Relaxed surfaces of La4IrNi3 (Pm)

Miller indices refer to the conventional cell with roughly a = 7.5 Å, b = 4.3 Å, c = 5.7 Å, beta = 90.3°. A slab's termination, or an adsorbate's site, needn't be the most stable one. Unless it was free, the lattice is the bulk crystal's, which may come from another functional.

A (210) slab (4 Ir, 16 La and 12 Ni atoms), relaxed in r2SCAN with the first 16 atoms held:
32
Lattice="5.7919 0 0 0.1022 11.3611 0 0 0 25.1033" pbc="T T F"
Ni 5.365 10.825 10.638
Ir 3.854 5.21 10.713
La 5.053 2.489 10.847
La 3.795 8.135 10.808
La 0.914 5.85 11.438
La 2.182 0.216 11.491
Ni 2.143 3.129 11.574
Ni 0.781 8.875 11.647
Ir 3.854 2.014 13.531
Ni 5.365 7.629 13.456
La 3.795 4.939 13.626
La 5.155 10.654 13.665
La 0.914 2.654 14.256
La 2.284 8.382 14.309
Ni 2.245 11.295 14.392
Ni 0.781 5.679 14.465
La 3.972 11.293 8.041
La 4.865 5.717 8.08
Ir 3.89 8.484 8.095
Ni 5.122 2.533 8.224
La 0.965 8.967 8.542
La 2.127 3.349 8.708
Ni 2.056 6.3 8.84
Ni 0.817 0.617 8.947
Ni 5.236 4.556 16.188
Ir 4.019 10.211 16.299
La 3.812 1.747 16.416
La 5.091 7.565 16.462
Ni 0.875 2.551 16.888
Ni 2.184 8.127 16.916
La 2.025 5.16 17.042
La 1.079 10.808 17.056

A (001) slab (3 Ir, 12 La and 9 Ni atoms), relaxed in r2SCAN with the first 8 atoms held:
24
Lattice="4.2606 0 0 0 7.5148 0 0 0 31.4655" pbc="T T F"
La 2.13 5.017 13.611
Ir 0 7.022 13.698
La 2.13 1.189 14.919
Ni 0 3.344 15.159
Ni 2.13 3.86 16.374
La 0 6.016 16.536
Ni 2.13 0.182 17.788
La 0 2.169 17.854
La 2.13 5.09 7.813
Ir 0 6.921 8.161
La 2.13 1.302 8.9
Ni 0 3.531 9.427
Ni 2.13 3.894 10.498
La 0 6.124 10.775
Ni 2.13 0.315 11.958
La 0 2.209 11.964
La 2.13 4.948 19.419
Ir 0 6.884 19.53
La 2.13 1.103 20.674
Ni 0 3.318 20.972
Ni 2.13 3.693 22.105
La 0 5.973 22.405
Ni 2.13 0.449 23.232
La 0 2.314 23.581

A (21-1) slab (5 Ir, 20 La and 15 Ni atoms), relaxed in r2SCAN with the first 12 atoms held:
40
Lattice="7.1902 0 0 2.2232 10.2182 0 0 0 26.9724" pbc="T T F"
Ni 5.047 4.038 11.478
La 6.341 1.429 11.581
La 3.853 9.04 12.868
Ir 5.163 6.426 12.991
Ni 3.868 0.76 13.32
La 7.391 4.495 13.403
La 7.46 8.282 13.578
Ni 1.632 1.829 13.695
Ni 2.522 6.364 14.002
La 3.816 3.755 14.105
La 6.296 1.148 15.391
Ir 2.639 8.751 15.515
La 1.754 4.398 7.939
Ir 3.048 1.756 8.252
La 7.498 10.107 8.406
La 5.259 3.544 8.587
Ni 3.846 6.129 8.654
La 3.835 9.387 8.837
Ni 7.533 1.705 8.944
Ni 1.976 7.589 8.934
La 6.36 6.739 10.253
Ir 7.624 4.106 10.365
La 2.712 2.131 10.945
Ni 8.634 8.806 10.887
La 2.792 5.917 11.134
Ni 6.354 9.718 11.136
Ni 1.389 3.097 15.94
La 4.86 6.836 15.857
La 2.731 0.43 16.088
Ni 6.259 4.001 16.111
Ni 7.24 8.666 16.652
La 8.473 6.032 16.761
La 3.785 3.443 18.034
Ir 5.117 0.884 18.092
Ni 5.777 5.251 18.059
La 2.377 9.21 18.347
Ni 3.842 6.629 18.388
Ni 2.535 0.71 18.728
La 7.223 2.67 18.654
La 5.918 8.329 19.058

A (10-1) slab (3 Ir, 12 La and 9 Ni atoms), relaxed in r2SCAN with the first 8 atoms held:
24
Lattice="4.2606 0 0 0 9.55 0 0 0 28.0307" pbc="T T F"
La 2.13 1.832 12.377
Ni 0 9.113 12.593
Ni 2.13 5.005 12.766
Ir 0 3.374 13.662
Ni 2.13 8.787 13.873
La 0 6.545 14.024
La 0 0.853 15.309
La 2.13 3.971 15.653
La 2.13 5.278 7.739
Ni 0 3.108 8.514
Ni 2.13 8.138 8.516
La 0 0.478 8.78
Ir 0 6.818 9.021
Ni 2.13 2.792 9.353
La 0 4.504 10.782
La 2.13 7.633 11.116
La 2.13 7.865 16.986
Ni 0 5.579 17.068
Ni 2.13 1.424 17.445
Ni 2.13 5.287 18.281
La 0 2.991 18.546
Ir 0 9.239 18.506
La 0 6.49 19.753
La 2.13 0.31 20.15

A (102) slab (4 Ir, 16 La and 12 Ni atoms), relaxed in r2SCAN with the first 16 atoms held:
32
Lattice="4.2606 0 0 0 16.0333 0 0 0 24.7297" pbc="T T F"
Ni 0 7.091 10.534
Ir 0 2.986 10.558
La 0 13.977 10.758
La 0 10.08 10.854
La 2.13 4.996 11.089
La 2.13 1.084 11.202
Ni 2.13 12.1 11.414
Ni 2.13 8.012 11.481
Ni 0 0.084 13.249
Ir 0 12.012 13.273
La 0 6.969 13.472
La 0 3.073 13.568
La 2.13 14.021 13.804
La 2.13 10.11 13.916
Ni 2.13 5.092 14.128
Ni 2.13 1.004 14.195
La 0 0.919 8.04
La 0 4.526 8.149
Ir 0 10.021 8.16
La 2.13 12.04 8.152
Ni 0 14.228 8.182
La 2.13 8.096 8.533
Ni 2.13 2.888 8.724
Ni 2.13 15.097 8.918
Ni 0 8.973 15.794
Ir 0 5.13 15.918
La 0 0.036 16.037
La 0 11.99 16.346
Ni 2.13 14.124 16.43
Ni 2.13 9.896 16.495
La 2.13 3.463 16.626
La 2.13 7.101 16.697

A (211) slab (5 Ir, 20 La and 15 Ni atoms), relaxed in r2SCAN with the first 12 atoms held:
40
Lattice="7.1902 0 0 -2.0586 10.1366 0 0 0 27.1171" pbc="T T F"
Ni 4.239 0.887 11.581
La 5.332 3.722 11.665
La 0.736 6.193 12.908
Ni 1.891 8.997 13.026
La 6.423 0.653 13.535
Ni 0.464 3.294 13.581
Ir 3.105 4.306 13.551
La 4.319 6.969 13.599
Ni -0.344 8.72 14.125
La 2.808 1.419 14.209
La 5.402 3.889 15.452
Ni -0.633 6.693 15.57
La 0.894 0.846 7.892
La 4.665 5.444 8.353
Ir 0.841 9.376 8.621
La 4.36 1.703 8.781
Ni 2.357 3.706 8.78
Ni -1.275 7.927 8.751
Ni -0.287 3.274 9.056
La 0.808 6.101 9.062
La 3.315 8.583 10.191
Ni 6.577 1.098 10.404
Ni 3.042 5.571 10.694
Ir 5.682 6.552 10.996
La 1.706 2.942 11.127
La -0.343 9.322 11.16
La 1.829 8.376 15.942
Ni 5.122 1.097 15.989
La 1.814 4.618 16.12
Ir 0.576 1.959 16.24
Ni 4.295 6.526 16.783
La -1.733 9.24 16.898
Ni 4.124 4.428 18.068
Ir 2.883 10.012 18.13
La 2.841 1.693 18.165
La -0.582 6.071 18.469
Ni 0.762 8.584 18.474
La 6.353 2.326 18.714
Ni 1.774 4.498 18.797
La 2.957 7.152 19.219

A (101) slab (3 Ir, 12 La and 9 Ni atoms), relaxed in r2SCAN with the first 10 atoms held:
24
Lattice="4.2606 0 0 0 9.4252 0 0 0 29.0133" pbc="T T F"
La 2.13 3.837 11.958
La 0 0.701 12.438
Ni 2.13 8.517 13.607
La 0 6.422 13.652
Ni 0 3.468 14.207
Ni 2.13 4.622 14.848
La 2.13 1.621 15.342
Ir 0 8.968 15.412
La 2.13 7.333 16.576
La 0 4.197 17.055
La 0 6.438 8.103
La 0 2.798 8.973
Ni 2.13 4.958 9.041
Ni 0 0.051 9.793
Ni 2.13 1.28 10.31
Ir 0 5.453 10.718
La 2.13 7.643 10.738
La 0 0.391 18.268
Ni 2.13 2.628 18.284
Ni 0 6.767 18.768
Ni 2.13 8.04 19.251
Ir 0 3.024 19.942
La 2.13 5.213 20.099
La 2.13 1.548 21.004

A (310) slab (5 Ir, 20 La and 15 Ni atoms), relaxed in r2SCAN with the first 16 atoms held:
40
Lattice="5.7919 0 0 0.1022 14.827 0 0 0 27.0566" pbc="T T F"
Ni 2.143 1.786 11.595
La 3.795 6.845 11.795
La 0.914 4.482 11.978
Ni 5.365 9.519 12.138
Ni 0.781 7.412 12.759
La 5.155 12.449 12.919
La 2.284 10.095 13.119
Ir 3.854 0.319 13.304
Ni 2.245 12.94 13.754
La 3.795 3.172 13.954
La 0.914 0.809 14.138
Ni 5.365 5.846 14.298
Ni 0.781 3.739 14.918
La 5.155 8.776 15.078
La 2.284 6.422 15.279
Ir 3.957 11.473 15.463
La 5.065 5.628 8.333
La 2.241 3.031 8.902
Ni 5.265 3.273 9.125
Ir 3.917 7.93 9.191
Ni 2.206 5.815 9.428
La 3.982 10.667 9.591
La 0.991 8.407 9.853
Ni 5.201 12.981 10.292
Ni 0.957 11.069 10.696
La 4.997 1.179 10.821
La 2.28 13.745 10.971
Ir 3.838 4.054 11.054
Ni 2.422 9.159 16.121
La 3.94 14.242 16.099
La 1.064 11.902 16.263
Ni 5.405 2.166 16.382
Ni 1.051 14.81 16.815
Ni 1.797 4.49 16.991
La 4.754 4.98 17.235
Ir 4.315 7.702 17.637
La 1.917 2.122 17.743
Ni 0.707 9.162 17.708
La 3.818 10.299 18.237
La 1.731 7.145 18.771

A (10-1) slab (6 Ir, 24 La and 18 Ni atoms), relaxed in r2SCAN with the first 20 atoms held:
48
Lattice="4.2606 0 0 0 19.0999 0 0 0 29.3116" pbc="T T F"
La 0 4.427 12.033
La 0 13.977 12.033
La 2.13 7.545 12.377
La 2.13 17.095 12.377
La 2.13 1.832 13.658
La 2.13 11.382 13.658
Ni 0 9.113 13.874
Ni 0 18.663 13.874
Ni 2.13 5.005 14.047
Ni 2.13 14.555 14.047
Ir 0 3.374 14.943
Ir 0 12.924 14.943
Ni 2.13 8.787 15.153
Ni 2.13 18.337 15.153
La 0 6.545 15.305
La 0 16.095 15.305
La 0 0.853 16.59
La 0 10.403 16.59
La 2.13 3.971 16.934
La 2.13 13.521 16.934
La 2.13 10.98 8.091
La 2.13 14.867 8.993
La 2.13 5.522 9.051
Ni 0 12.422 9.345
Ni 0 3.21 9.709
Ni 2.13 8.568 9.66
Ni 2.13 17.7 9.808
La 0 0.507 10.106
Ir 0 6.948 10.33
Ir 0 16.335 10.338
Ni 2.13 2.838 10.547
Ni 2.13 12.3 10.522
La 0 10.051 10.823
La 2.13 17.379 18.056
La 2.13 7.81 18.234
Ni 0 5.45 18.415
Ni 0 15.152 18.403
Ni 2.13 11.09 18.733
Ni 2.13 1.325 18.77
Ir 0 18.952 19.305
Ni 2.13 5.133 19.629
Ni 2.13 15.092 19.592
Ir 0 9.243 19.672
La 0 12.777 19.891
La 0 2.777 20.008
La 0 16.699 20.878
La 0 6.463 20.985
La 2.13 9.921 21.288

A (110) slab (3 Ir, 12 La and 9 Ni atoms), relaxed in r2SCAN with the first 10 atoms held:
24
Lattice="5.7919 0 0 0.1022 8.638 0 0 0 26.4478" pbc="T T F"
Ni 2.143 5.166 11.215
Ni 5.263 1.396 11.526
La 2.182 2.386 12.088
La 3.795 7.547 12.565
Ni 0.781 8.52 13.117
Ir 3.854 4.751 13.429
La 0.914 5.592 13.906
La 5.053 2.222 14.444
Ni 2.143 3.065 14.921
Ni 5.365 7.932 15.233
Ni 5.028 3.189 8.405
La 2.271 4.356 8.49
La 3.748 0.906 8.851
Ni 0.916 1.949 9.551
Ir 3.663 6.907 9.815
La 0.895 7.744 10.169
La 5.073 4.342 10.788
La 2.228 0.244 15.728
La 3.786 5.331 16.271
Ni 0.769 6.348 16.565
Ir 3.992 2.575 17.113
La 0.923 3.561 17.664
La 5.169 0.22 18.023
Ni 2.109 1.204 18.158

A (112) slab (5 Ir, 20 La and 15 Ni atoms), relaxed in r2SCAN with the first 12 atoms held:
40
Lattice="8.6386 0 0 4.3673 9.3763 0 0 0 25.7431" pbc="T T F"
La 2.48 0.076 10.974
La 5.671 2.313 11.055
La 8.819 6.641 12.399
La 12.027 8.88 12.493
Ni 3.158 2.346 12.672
Ni 6.496 4.707 12.729
Ir 4.865 0.129 13.095
Ni 5.894 7.115 13.075
La 9.017 2.991 13.263
La 3.57 5.228 13.345
La 2.35 0.18 14.688
La 5.558 2.418 14.783
La 3.989 1.192 7.736
La 7.514 3.107 8.064
Ni 3.332 5.711 8.417
Ir 4.791 3.611 8.56
Ni 6.655 8.342 8.617
La 12.282 8.569 8.607
La 9.168 6.697 8.709
Ni 1.242 1.172 8.764
La 2.213 3.704 10.063
Ni 9.679 8.863 10.143
La 5.678 5.954 10.176
Ni 8.354 1.765 10.429
Ni 8.022 4.32 10.566
Ir 11.39 6.634 10.799
Ni 9.691 5.157 14.82
Ni 4.373 7.547 15.201
Ni 8.331 0.742 15.352
La 6.65 5.876 15.607
La 10.216 8.223 15.647
Ir 2.723 2.904 15.744
Ni 6.768 1.304 17.025
Ir 9.101 6.02 17.053
Ni 5.676 3.483 17.157
La 3.217 5.193 17.161
Ni 7.638 8.143 17.152
La 8.737 3.28 17.307
La 4.866 8.79 17.633
La 3.967 1.311 17.938

A (010) slab (3 Ir, 12 La and 9 Ni atoms), relaxed in r2SCAN with the first 8 atoms held:
24
Lattice="5.7919 0 0 0.1022 7.5141 0 0 0 26.2916" pbc="T T F"
Ir 3.752 0.363 12.081
La 0.812 1.33 12.081
Ni 5.263 4.021 12.081
La 2.182 5.159 12.081
La 3.693 2.37 14.211
Ni 0.679 3.488 14.211
La 5.053 6.178 14.211
Ni 2.143 7.147 14.211
La 0.719 1.439 7.717
La 2.396 5.242 7.667
Ir 3.267 0.272 8.091
Ni 5.379 4.059 8.2
La 3.707 2.443 9.93
Ni 0.987 3.52 9.955
La 5.091 6.202 9.972
Ni 1.992 7.18 10.029
La 0.814 1.301 16.34
Ni 5.009 4.042 16.311
La 2.187 5.092 16.266
Ir 3.837 0.327 16.524
Ni 0.719 3.478 18.055
Ni 2.183 6.95 18.139
La 3.705 2.348 18.394
La 5.228 6.038 18.465
